Relaxed structures: Mg2LaAs2

In Mg2LaAs2, every La atom was replaced by Y or Lu. Each began in the structure of Mg2LaAs2, and the atoms and the lattice relaxed within its symmetry.

Mg2LaAs2 (P-3m1), relaxed in PBEsol (VASP):
{"group": "P-3m1", "cell": {"a": 4.359, "c": 7.166}, "sites": [["As", "2d", "1/3", "2/3", 0.7443], ["La", "1a", 0, 0, 0], ["Mg", "2d", "1/3", "2/3", 0.3651]]}

Mg2LaAs2 (P-3m1), relaxed in LDA (GPAW):
{"group": "P-3m1", "cell": {"a": 4.315, "c": 7.108}, "sites": [["As", "2d", "1/3", "2/3", 0.7434], ["La", "1a", 0, 0, 0], ["Mg", "2d", "1/3", "2/3", 0.3653]]}

Mg2LaAs2 (P-3m1), relaxed in SOGGA (VASP):
{"group": "P-3m1", "cell": {"a": 4.35, "c": 7.134}, "sites": [["As", "2d", "1/3", "2/3", 0.7455], ["La", "1a", 0, 0, 0], ["Mg", "2d", "1/3", "2/3", 0.3651]]}

Mg2YAs2 (P-3m1), relaxed in LDA (GPAW):
{"group": "P-3m1", "cell": {"a": 4.247, "c": 6.768}, "sites": [["As", "2d", "1/3", "2/3", 0.7573], ["Mg", "2d", "1/3", "2/3", 0.3597], ["Y", "1a", 0, 0, 0]]}

Mg2YAs2 (P-3m1), relaxed in SOGGA (VASP):
{"group": "P-3m1", "cell": {"a": 4.288, "c": 6.809}, "sites": [["As", "2d", "1/3", "2/3", 0.7588], ["Mg", "2d", "1/3", "2/3", 0.3597], ["Y", "1a", 0, 0, 0]]}

Mg2LuAs2 (P-3m1), relaxed in LDA (GPAW):
{"group": "P-3m1", "cell": {"a": 4.237, "c": 6.585}, "sites": [["As", "2d", "1/3", "2/3", 0.7649], ["Lu", "1a", 0, 0, 0], ["Mg", "2d", "1/3", "2/3", 0.3558]]}

Mg2LuAs2 (P-3m1), relaxed in SOGGA (VASP):
{"group": "P-3m1", "cell": {"a": 4.28, "c": 6.637}, "sites": [["As", "2d", "1/3", "2/3", 0.7659], ["Lu", "1a", 0, 0, 0], ["Mg", "2d", "1/3", "2/3", 0.3561]]}

Mg2LuAs2 (P-3m1), relaxed in r2SCAN (VASP):
{"group": "P-3m1", "cell": {"a": 4.292, "c": 6.733}, "sites": [["As", "2d", "1/3", "2/3", 0.7602], ["Lu", "1a", 0, 0, 0], ["Mg", "2d", "1/3", "2/3", 0.3565]]}

Mg2LuAs2 (P-3m1), held on the lattice of Mg2LaAs2, relaxed in PBEsol (VASP):
{"group": "P-3m1", "cell": {"a": 4.359, "c": 7.166}, "sites": [["As", "2d", "1/3", "2/3", 0.765], ["Lu", "1a", 0, 0, 0], ["Mg", "2d", "1/3", "2/3", 0.3553]]}

Mg2LuAs2 (P-3m1), held on the lattice of Mg2LaAs2, relaxed in LDA (GPAW):
{"group": "P-3m1", "cell": {"a": 4.315, "c": 7.108}, "sites": [["As", "2d", "1/3", "2/3", 0.7655], ["Lu", "1a", 0, 0, 0], ["Mg", "2d", "1/3", "2/3", 0.3548]]}

Mg2LuAs2 (P-3m1), held on the lattice of Mg2LaAs2, relaxed in SOGGA (VASP):
{"group": "P-3m1", "cell": {"a": 4.35, "c": 7.134}, "sites": [["As", "2d", "1/3", "2/3", 0.7662], ["Lu", "1a", 0, 0, 0], ["Mg", "2d", "1/3", "2/3", 0.356]]}

Mg2LuAs2 (P-3m1), held on the lattice of Mg2LaAs2, relaxed in r2SCAN (VASP):
{"group": "P-3m1", "cell": {"a": 4.372, "c": 7.267}, "sites": [["As", "2d", "1/3", "2/3", 0.76], ["Lu", "1a", 0, 0, 0], ["Mg", "2d", "1/3", "2/3", 0.3551]]}
